Relaxed structures from a DFT study of the reaction OH* + CF3COOH → O2CCF3* + H2O (surface group's replacement) on hydroxylated monoclinic ZrO2(-111), with 4.5 bridging OH per nm²

They can include metastable forms and reference structures, such as a clean host or a free molecule. Learned potentials proposed many of the starting structures, and made any amorphous part.

A slab (C2F3H11O79Zr36), relaxed in r2SCAN+rVV10 with the first 45 atoms held:
131
Lattice="11.9703 0 0 -4.9808 11.1149 0 0 0 30" pbc="T T F"
H 0.136 2.003 6.001
H 6.455 5.707 6.001
H 0.808 9.414 6
H 7.439 2.71 6.131
H 1.79 6.416 6.131
H -3.862 10.115 6.135
O -0.314 2.757 6.399
O 6.005 6.461 6.4
O 0.357 10.167 6.4
O 7.946 3.331 6.665
O 2.297 7.037 6.664
O -3.355 10.739 6.665
O 10.665 0.424 7.316
O 5.014 4.129 7.315
O -0.636 7.834 7.316
O 4.15 0.677 7.63
O 8.146 0.699 7.563
Zr 9.684 2.355 7.648
O -1.501 4.382 7.631
O 2.496 4.404 7.561
Zr 4.033 6.059 7.648
O -3.154 8.109 7.562
O 4.819 8.087 7.63
Zr -1.617 9.764 7.648
Zr 3.741 2.632 8.046
Zr -1.91 6.337 8.046
Zr 4.411 10.042 8.046
Zr 6.226 0.108 8.101
Zr 0.575 3.813 8.1
Zr 6.894 7.518 8.101
O 1.75 2.014 8.175
O 8.07 5.719 8.178
O 2.42 9.424 8.178
Zr 0.501 0.4 8.405
Zr 6.821 4.106 8.405
Zr 1.17 7.811 8.405
O 5.89 2.14 8.743
O 0.24 5.845 8.743
O 6.559 9.55 8.743
O -0.659 2.231 9.026
O 5.661 5.936 9.027
O 0.01 9.641 9.027
O 8.57 3.07 9.241
O 2.919 6.775 9.241
O -2.731 10.48 9.24
O 3.792 3.003 9.991
O -1.849 6.722 9.985
O 4.469 10.43 9.981
O 6.677 0.198 10.316
O 1.036 3.895 10.321
O 7.353 7.604 10.312
O 0.247 0.317 10.547
O 6.56 4.019 10.543
O 0.907 7.722 10.544
Zr 5.559 2.036 10.847
Zr 6.226 9.441 10.838
Zr -0.089 5.735 10.852
O 4.246 0.463 11.044
O -1.406 4.173 11.006
O 4.917 7.871 11.012
Zr -0.28 2.34 11.176
Zr 6.034 6.043 11.17
Zr 0.394 9.744 11.165
Zr 8.62 3.56 11.259
Zr 2.968 7.257 11.258
Zr -2.678 10.966 11.277
O 9.745 1.731 11.424
O 4.089 5.427 11.41
O -1.558 9.141 11.436
Zr 8.424 0.163 11.577
Zr 2.773 3.863 11.593
Zr -2.876 7.565 11.568
O 1.781 1.864 11.904
O 8.095 5.581 11.88
O 2.461 9.282 11.86
O 7.305 2 12.109
O 1.649 5.698 12.11
O -4 9.405 12.101
O 4.545 2.895 12.445
O -1.118 6.602 12.443
O 5.201 10.294 12.422
O -0.218 2.87 13.191
O 6.086 6.518 13.196
O 0.47 10.214 13.193
O 8.997 3.67 13.396
O 3.338 7.356 13.391
O -2.322 11.053 13.482
O 8.103 0.048 13.674
O 2.44 3.756 13.692
O -3.212 7.467 13.666
Zr 1.516 1.79 14.048
Zr 7.835 5.486 14.026
Zr 2.225 9.172 14.011
O 0.25 0.175 14.22
O 0.916 7.593 14.24
Zr 7.791 2.092 14.325
O 6.591 3.88 14.274
Zr 2.086 5.787 14.338
Zr -3.577 9.468 14.288
Zr 4.59 3.271 14.387
Zr -1.077 7.014 14.385
Zr 5.257 10.67 14.361
O 5.855 1.494 14.831
O 9.837 1.517 14.798
Zr -1.342 3.581 14.779
O 0.152 5.216 14.815
O 4.179 5.221 14.798
Zr 4.961 7.243 14.786
O 6.473 8.878 14.784
Zr -0.565 11.004 14.777
O -1.566 8.981 14.908
O 3.328 1.746 15.092
O -2.342 5.51 15.115
O 3.995 9.171 15.119
O 1.14 9.95 15.709
O 0.365 2.589 15.751
O 6.707 6.277 15.761
O 8.675 3.16 16.025
O 2.976 6.854 16.017
H 7.214 6.866 16.328
H 0.183 1.911 16.41
H 8.219 3.902 16.438
H 2.522 7.596 16.43
O -3.4 10.314 16.386
H 1.56 10.38 16.458
O -1.276 10.849 16.916
C -2.461 10.583 17.177
C -2.883 10.603 18.664
F 1.143 0.419 18.849
F -3.399 9.413 19.013
F -1.873 10.876 19.481

A slab (C2F3H11O79Zr36), relaxed in r2SCAN+rVV10 with the first 45 atoms held:
131
Lattice="11.9703 0 0 -4.9808 11.1149 0 0 0 30" pbc="T T F"
H 0.136 2.003 6.001
H 6.455 5.707 6.001
H 0.808 9.414 6
H 7.439 2.71 6.131
H 1.79 6.416 6.131
H -3.862 10.115 6.135
O -0.314 2.757 6.399
O 6.005 6.461 6.4
O 0.357 10.167 6.4
O 7.946 3.331 6.665
O 2.297 7.037 6.664
O -3.355 10.739 6.665
O 10.665 0.424 7.316
O 5.014 4.129 7.315
O -0.636 7.834 7.316
O 4.15 0.677 7.63
O 8.146 0.699 7.563
Zr 9.684 2.355 7.648
O -1.501 4.382 7.631
O 2.496 4.404 7.561
Zr 4.033 6.059 7.648
O -3.154 8.109 7.562
O 4.819 8.087 7.63
Zr -1.617 9.764 7.648
Zr 3.741 2.632 8.046
Zr -1.91 6.337 8.046
Zr 4.411 10.042 8.046
Zr 6.226 0.108 8.101
Zr 0.575 3.813 8.1
Zr 6.894 7.518 8.101
O 1.75 2.014 8.175
O 8.07 5.719 8.178
O 2.42 9.424 8.178
Zr 0.501 0.4 8.405
Zr 6.821 4.106 8.405
Zr 1.17 7.811 8.405
O 5.89 2.14 8.743
O 0.24 5.845 8.743
O 6.559 9.55 8.743
O -0.659 2.231 9.026
O 5.661 5.936 9.027
O 0.01 9.641 9.027
O 8.57 3.07 9.241
O 2.919 6.775 9.241
O -2.731 10.48 9.24
O 3.798 3.004 9.995
O -1.842 6.73 9.984
O 4.461 10.431 9.987
O 6.687 0.198 10.319
O 1.039 3.898 10.322
O 7.345 7.603 10.31
O 0.246 0.322 10.545
O 6.562 4.016 10.547
O 0.911 7.721 10.541
Zr 5.565 2.029 10.849
Zr -0.089 5.735 10.857
Zr 6.208 9.453 10.861
O 4.246 0.464 11.019
O -1.406 4.179 11.001
O 4.912 7.869 11.026
Zr 0.402 9.743 11.131
Zr -0.279 2.342 11.177
Zr 6.039 6.043 11.164
Zr 8.621 3.564 11.255
Zr 2.969 7.25 11.258
Zr -2.681 10.969 11.267
O 9.745 1.742 11.421
O 4.086 5.421 11.406
O -1.545 9.144 11.439
Zr 8.448 0.157 11.608
Zr 2.776 3.857 11.596
Zr -2.874 7.57 11.559
O 1.782 1.868 11.898
O 8.102 5.596 11.871
O 2.453 9.277 11.875
O 7.311 1.997 12.121
O 1.647 5.693 12.119
O -3.995 9.399 12.074
O 5.193 10.308 12.448
O 4.544 2.872 12.463
O -1.11 6.61 12.455
O -0.207 2.895 13.188
O 6.08 6.472 13.189
O 0.476 10.271 13.153
O 8.983 3.707 13.387
O 3.325 7.345 13.394
O -2.326 11.048 13.446
O 8.084 0.038 13.719
O 2.449 3.742 13.705
O -3.183 7.487 13.669
Zr 1.512 1.785 14.04
Zr 7.827 5.49 14.02
Zr 2.236 9.171 14.019
O 0.253 0.174 14.146
O 0.898 7.632 14.247
Zr 7.785 2.107 14.314
O 6.582 3.882 14.291
Zr 2.079 5.785 14.338
Zr -3.626 9.469 14.267
Zr 4.584 3.251 14.407
Zr -1.085 7.039 14.396
Zr 5.248 10.689 14.462
O 6.437 8.814 14.615
O 9.825 1.572 14.699
Zr -0.567 10.968 14.677
Zr -1.353 3.597 14.765
O 4.174 5.205 14.804
O 0.138 5.264 14.81
Zr 4.955 7.235 14.77
O 5.853 1.49 14.851
O -1.585 9.073 14.991
O 3.319 1.678 15.137
O -2.347 5.528 15.117
O 3.975 9.143 15.131
O 0.377 2.618 15.709
O 1.083 9.969 15.738
O 6.707 6.29 15.761
O 8.695 3.165 16.021
O 2.952 6.832 16.019
H 7.228 6.871 16.325
H 1.6 10.569 16.287
H 8.247 3.904 16.448
H 2.503 7.577 16.436
O -3.778 10.066 16.427
H 0.401 2.236 16.591
O 6.048 10.771 16.614
C 7.197 10.547 17.027
F 0.683 1.235 18.464
C -4.504 11.005 18.483
F -3.423 10.441 19.012
F 6.428 10.768 19.281

A slab (C2F3H11O79Zr36), relaxed in r2SCAN+rVV10 with the first 45 atoms held:
131
Lattice="11.9703 0 0 -4.9808 11.1149 0 0 0 30" pbc="T T F"
H 0.136 2.003 6.001
H 6.455 5.707 6.001
H 0.808 9.414 6
H 7.439 2.71 6.131
H 1.79 6.416 6.131
H -3.862 10.115 6.135
O -0.314 2.757 6.399
O 6.005 6.461 6.4
O 0.357 10.167 6.4
O 7.946 3.331 6.665
O 2.297 7.037 6.664
O -3.355 10.739 6.665
O 10.665 0.424 7.316
O 5.014 4.129 7.315
O -0.636 7.834 7.316
O 4.15 0.677 7.63
O 8.146 0.699 7.563
Zr 9.684 2.355 7.648
O -1.501 4.382 7.631
O 2.496 4.404 7.561
Zr 4.033 6.059 7.648
O -3.154 8.109 7.562
O 4.819 8.087 7.63
Zr -1.617 9.764 7.648
Zr 3.741 2.632 8.046
Zr -1.91 6.337 8.046
Zr 4.411 10.042 8.046
Zr 6.226 0.108 8.101
Zr 0.575 3.813 8.1
Zr 6.894 7.518 8.101
O 1.75 2.014 8.175
O 8.07 5.719 8.178
O 2.42 9.424 8.178
Zr 0.501 0.4 8.405
Zr 6.821 4.106 8.405
Zr 1.17 7.811 8.405
O 5.89 2.14 8.743
O 0.24 5.845 8.743
O 6.559 9.55 8.743
O -0.659 2.231 9.026
O 5.661 5.936 9.027
O 0.01 9.641 9.027
O 8.57 3.07 9.241
O 2.919 6.775 9.241
O -2.731 10.48 9.24
O 3.794 3.004 9.988
O -1.853 6.719 9.99
O 4.468 10.428 9.984
O 6.682 0.195 10.324
O 1.035 3.902 10.316
O 7.356 7.602 10.316
O 0.24 0.315 10.544
O 6.563 4.021 10.546
O 0.911 7.727 10.548
Zr 5.563 2.031 10.845
Zr -0.089 5.739 10.846
Zr 6.23 9.439 10.842
O 4.249 0.461 11.034
O -1.404 4.173 11.012
O 4.918 7.87 11.007
Zr -0.282 2.343 11.17
Zr 6.039 6.045 11.17
Zr 2.972 7.25 11.247
Zr 0.381 9.755 11.196
Zr 8.62 3.56 11.263
Zr -2.686 10.966 11.262
O 9.745 1.728 11.419
O 4.092 5.427 11.408
O -1.561 9.139 11.426
Zr 8.429 0.167 11.578
Zr 2.772 3.863 11.585
Zr -2.875 7.569 11.587
O 1.774 1.874 11.882
O 8.101 5.582 11.887
O 2.459 9.278 11.867
O 7.305 1.997 12.11
O 1.651 5.7 12.113
O -4 9.402 12.101
O 4.54 2.891 12.433
O -1.097 6.602 12.448
O 5.196 10.279 12.432
O -0.23 2.851 13.194
O 6.101 6.535 13.197
O 0.455 10.198 13.246
O 8.991 3.662 13.395
O 3.346 7.353 13.38
O -2.304 11.075 13.404
O 8.097 0.036 13.681
O 2.437 3.752 13.682
O -3.192 7.466 13.692
Zr 1.507 1.782 14.022
Zr 7.849 5.479 14.027
Zr 2.246 9.157 13.966
O 0.241 0.179 14.167
Zr 7.758 2.076 14.331
O 6.59 3.875 14.274
Zr 2.116 5.783 14.332
O 0.956 7.591 14.3
Zr -3.566 9.492 14.325
Zr 4.597 3.25 14.373
Zr -1.045 6.98 14.389
Zr 5.261 10.675 14.371
O 5.825 1.461 14.8
O 9.831 1.517 14.781
Zr -1.357 3.547 14.788
O 4.191 5.211 14.773
Zr 4.978 7.233 14.793
Zr -0.748 10.978 14.822
O 0.19 5.202 14.868
O -1.462 8.939 14.865
O 6.512 8.907 14.872
O 3.297 1.781 15.114
O -2.323 5.477 15.113
O 4.011 9.145 15.086
O 0.372 2.543 15.759
O 6.718 6.268 15.764
O 1.245 9.904 15.83
O 8.657 3.144 16.023
O 3.041 6.832 16.028
O -2.794 10.566 15.999
H 0.886 3.115 16.338
H 7.224 6.873 16.315
H 1.73 0.179 16.434
H 8.203 3.887 16.436
H 2.621 7.592 16.445
C 0.968 10.5 16.915
O -0.1 11.087 17.096
F 8.062 0.174 17.545
C 2.078 10.505 17.979
F 2.568 9.266 18.154
F 1.657 10.962 19.15

A slab (C2F3H11O79Zr36), relaxed in r2SCAN+rVV10 with the first 45 atoms held:
131
Lattice="11.9703 0 0 -4.9808 11.1149 0 0 0 30" pbc="T T F"
H 0.136 2.003 6.001
H 6.455 5.707 6.001
H 0.808 9.414 6
H 7.439 2.71 6.131
H 1.79 6.416 6.131
H -3.862 10.115 6.135
O -0.314 2.757 6.399
O 6.005 6.461 6.4
O 0.357 10.167 6.4
O 7.946 3.331 6.665
O 2.297 7.037 6.664
O -3.355 10.739 6.665
O 10.665 0.424 7.316
O 5.014 4.129 7.315
O -0.636 7.834 7.316
O 4.15 0.677 7.63
O 8.146 0.699 7.563
Zr 9.684 2.355 7.648
O -1.501 4.382 7.631
O 2.496 4.404 7.561
Zr 4.033 6.059 7.648
O -3.154 8.109 7.562
O 4.819 8.087 7.63
Zr -1.617 9.764 7.648
Zr 3.741 2.632 8.046
Zr -1.91 6.337 8.046
Zr 4.411 10.042 8.046
Zr 6.226 0.108 8.101
Zr 0.575 3.813 8.1
Zr 6.894 7.518 8.101
O 1.75 2.014 8.175
O 8.07 5.719 8.178
O 2.42 9.424 8.178
Zr 0.501 0.4 8.405
Zr 6.821 4.106 8.405
Zr 1.17 7.811 8.405
O 5.89 2.14 8.743
O 0.24 5.845 8.743
O 6.559 9.55 8.743
O -0.659 2.231 9.026
O 5.661 5.936 9.027
O 0.01 9.641 9.027
O 8.57 3.07 9.241
O 2.919 6.775 9.241
O -2.731 10.48 9.24
O 3.791 3.012 9.994
O -1.846 6.728 9.994
O 4.467 10.413 9.987
O 6.681 0.195 10.302
O 1.031 3.902 10.333
O 7.361 7.607 10.32
O 0.249 0.313 10.546
O 6.559 4.019 10.548
O 0.912 7.722 10.542
Zr 5.555 2.031 10.846
Zr 6.232 9.435 10.845
Zr -0.107 5.749 10.884
O 4.237 0.468 11.008
O -1.406 4.172 11.03
O 4.918 7.877 11.027
Zr 0.402 9.737 11.121
Zr -0.282 2.342 11.169
Zr 6.044 6.045 11.168
Zr 8.615 3.554 11.26
Zr 2.973 7.25 11.257
Zr -2.683 10.972 11.27
O 9.735 1.73 11.393
O 4.086 5.423 11.412
O -1.546 9.154 11.446
Zr 8.428 0.164 11.579
Zr 2.767 3.858 11.602
Zr -2.843 7.557 11.603
O 1.766 1.874 11.903
O 8.107 5.586 11.884
O 2.465 9.276 11.863
O 7.292 1.984 12.103
O 1.65 5.7 12.127
O -3.998 9.392 12.124
O 5.245 10.357 12.432
O 4.53 2.866 12.464
O -1.104 6.613 12.49
O 0.524 10.328 13.107
O -0.242 2.787 13.21
O 6.075 6.489 13.179
O 8.966 3.627 13.375
O 3.33 7.371 13.396
O -2.389 11.092 13.432
O 8.104 0.042 13.68
O 2.426 3.745 13.717
O -3.17 7.463 13.717
Zr 7.823 5.469 14.017
Zr 2.228 9.181 14.013
Zr 1.499 1.777 14.066
O 0.895 7.64 14.249
Zr 7.79 2.09 14.318
O 6.575 3.883 14.288
Zr 2.075 5.802 14.334
Zr -3.591 9.435 14.303
Zr 4.582 3.269 14.403
Zr 5.258 10.658 14.387
O 0.307 0.131 14.534
Zr -1.084 7.032 14.522
O 6.403 8.841 14.631
Zr -0.553 11.018 14.611
O 5.859 1.515 14.847
O 9.835 1.518 14.783
Zr -1.363 3.55 14.792
O 4.169 5.216 14.799
Zr 4.959 7.241 14.776
O -1.504 9.181 14.816
O 0.167 5.255 14.876
O -2.339 5.415 15.028
O 3.319 1.706 15.136
O 3.97 9.19 15.144
O 6.721 6.325 15.741
O 1.069 10.006 15.706
O 0.375 2.634 15.766
O 8.669 3.143 16.028
O 2.962 6.851 16.014
H 7.233 7.034 16.158
H 1.577 10.602 16.265
H 0.867 3.195 16.372
H 8.228 3.895 16.44
H 2.509 7.583 16.448
O -3.504 8.678 16.451
O -1.658 7.405 16.72
C -2.562 8.154 17.112
C -2.546 8.543 18.609
F -2.057 9.796 18.716
F -3.777 8.535 19.131
F -1.778 7.735 19.334
